Relaxed structures: P63/mmc Ti(10-10) on I41/amd Mg2NF(001)

4 cells of Ti(10-10) on 3 of Mg2NF(001), with [1-210] along [110]; the film is strained by +0.3% and −4.9% in the plane and +2.8% along its normal. The learned potential PET-MAD placed the film on the substrate, for up to three pairs of terminations. DFT then relaxed up to 6 Å on each side of the interface, with the rest of the substrate held and the rest of the film rigid, and the same atoms of each slab alone.

The interface (F24Mg48N24Ti40), relaxed in r2SCAN+rVV10:
136
Lattice="4.1561 4.1561 0 -8.3123 4.1561 0 0 0 44.8" pbc="T T F"
Mg -2.082 2.078 6.743
Mg 2.074 2.078 6.743
Mg -2.082 6.234 6.743
F -0.002 2.078 6.805
F -4.158 6.234 6.805
F -0.002 6.234 6.805
N -6.238 4.156 7.074
N -2.082 4.156 7.074
N 2.074 4.156 7.074
Mg -4.159 4.154 7.332
Mg -0.003 4.154 7.332
Mg 4.153 4.154 7.332
Mg -6.236 4.155 9.17
Mg -2.08 4.155 9.17
Mg 2.076 4.155 9.17
N -4.158 4.156 9.547
N -0.001 4.156 9.547
N 4.155 4.156 9.547
F -2.079 2.076 9.603
F 2.077 2.076 9.603
F -2.079 6.233 9.603
Mg -0.002 2.077 9.935
Mg -4.158 6.233 9.935
Mg -0.002 6.233 9.935
Mg 0 0 11.678
Mg -4.156 4.156 11.678
Mg 0 4.156 11.678
N -4.156 2.078 12.046
N 0 2.078 12.046
F -6.234 4.156 12.046
F -2.078 4.156 12.046
F 2.078 4.156 12.046
N -4.156 6.234 12.046
Mg -2.078 2.078 12.415
Mg 2.078 2.078 12.415
Mg -2.078 6.234 12.415
Mg -4.156 2.078 14.174
Mg 0 2.078 14.174
Mg -4.156 6.234 14.174
F 0 0 14.543
N -2.078 2.078 14.543
N 2.078 2.078 14.543
F -4.156 4.156 14.543
F 0 4.156 14.543
N -2.078 6.234 14.543
Mg -6.234 4.156 14.912
Mg -2.078 4.156 14.912
Mg 2.078 4.156 14.912
Mg -2.078 2.078 16.671
Mg 2.078 2.078 16.671
Mg -2.078 6.234 16.671
F -4.156 2.078 17.04
F 0 2.078 17.04
N -6.234 4.156 17.04
N -2.078 4.156 17.04
N 2.078 4.156 17.04
F -4.156 6.234 17.04
Mg 0 0 17.409
Mg -4.156 4.156 17.409
Mg 0 4.156 17.409
Mg -6.234 4.156 19.168
Mg -2.078 4.156 19.168
Mg 2.078 4.156 19.168
N 0 0 19.536
F -2.078 2.078 19.536
F 2.078 2.078 19.536
N -4.156 4.156 19.536
N 0 4.156 19.536
F -2.078 6.234 19.536
Mg -4.156 2.078 19.905
Mg 0 2.078 19.905
Mg -4.156 6.234 19.905
Mg 0.001 0 21.672
Mg 0.02 4.127 21.715
Mg -4.176 4.185 21.716
N -4.156 2.078 21.95
F 2.069 4.131 22.041
F -6.225 4.181 22.047
N -0.002 2.036 22.06
N -4.153 6.276 22.06
F -2.078 4.156 22.211
Mg -2.054 1.991 22.311
Mg -2.101 6.319 22.31
Mg 2.079 2.08 22.487
F 0.018 4.12 23.945
F -4.175 4.192 23.946
Mg -4.156 2.08 23.979
Mg -2.076 4.155 24.293
Mg -0.053 2.01 24.368
Mg -4.102 6.301 24.367
N -2.194 2.133 24.526
N -1.961 6.178 24.527
F -8.297 4.156 24.567
N 2.08 2.082 24.677
Mg -5.97 4.067 25.056
Mg 1.801 4.247 25.066
Ti -1.387 5.722 26.45
Ti -2.765 2.592 26.451
Ti -6.232 6.234 26.651
Ti 0.006 0.011 27.071
Ti -0.455 2.799 27.739
Ti -3.691 5.532 27.746
Ti -5.803 3.735 28.025
Ti 1.663 4.586 28.031
Ti -4.151 2.082 29.186
Ti -2.073 4.161 29.404
Ti 1.01 1.158 29.516
Ti -5.157 7.166 29.523
Ti -1.585 1.554 30.4
Ti 0.523 3.722 30.447
Ti -4.668 4.601 30.446
Ti -2.56 6.769 30.398
Ti 0.006 0.006 32.059
Ti 2.084 2.084 32.059
Ti -3.111 3.123 32.059
Ti -1.033 5.201 32.059
Ti -0.512 2.604 33.037
Ti -5.707 3.643 33.037
Ti 1.566 4.682 33.037
Ti -3.629 5.721 33.037
Ti 1.04 1.043 34.64
Ti -4.155 2.082 34.64
Ti 3.118 3.121 34.64
Ti -2.077 4.16 34.64
Ti -1.557 1.563 35.622
Ti 0.521 3.641 35.622
Ti -4.674 4.68 35.622
Ti -2.596 6.758 35.622
Ti -3.129 3.103 37.187
Ti -1.05 5.181 37.187
Ti -6.246 6.22 37.187
Ti -4.168 8.298 37.187
Ti -0.528 2.591 38.122
Ti -5.723 3.63 38.122
Ti 1.55 4.669 38.122
Ti -3.645 5.708 38.122

The strained slab of P63/mmc Ti(10-10) alone (Ti40), relaxed in r2SCAN+rVV10:
40
Lattice="4.1561 4.1561 0 -8.3123 4.1561 0 0 0 25.6" pbc="T T F"
Ti -3.133 3.09 7.185
Ti -1.05 5.175 7.192
Ti -6.253 6.203 7.183
Ti -4.164 8.297 7.192
Ti -0.547 2.564 8.106
Ti -5.738 3.602 8.102
Ti 1.534 4.637 8.108
Ti -3.666 5.678 8.112
Ti -4.146 2.079 9.719
Ti -2.069 4.155 9.721
Ti -7.261 5.197 9.719
Ti -5.187 7.272 9.721
Ti -1.554 1.551 10.696
Ti 0.522 3.631 10.698
Ti -4.671 4.669 10.7
Ti -2.594 6.747 10.695
Ti -3.106 3.118 12.319
Ti -8.301 4.157 12.319
Ti -1.028 5.196 12.319
Ti -6.223 6.235 12.319
Ti -0.507 2.599 13.297
Ti -5.702 3.638 13.297
Ti 1.571 4.677 13.297
Ti -3.624 5.716 13.297
Ti -4.15 2.077 14.9
Ti -2.072 4.155 14.9
Ti -7.267 5.194 14.9
Ti -5.189 7.272 14.9
Ti -1.552 1.558 15.883
Ti 0.526 3.636 15.883
Ti -4.669 4.675 15.883
Ti -2.591 6.753 15.883
Ti -3.124 3.097 17.447
Ti -1.046 5.175 17.447
Ti -6.241 6.214 17.447
Ti -4.163 8.293 17.447
Ti -0.523 2.586 18.382
Ti -5.718 3.625 18.382
Ti 1.555 4.664 18.382
Ti -3.64 5.703 18.382
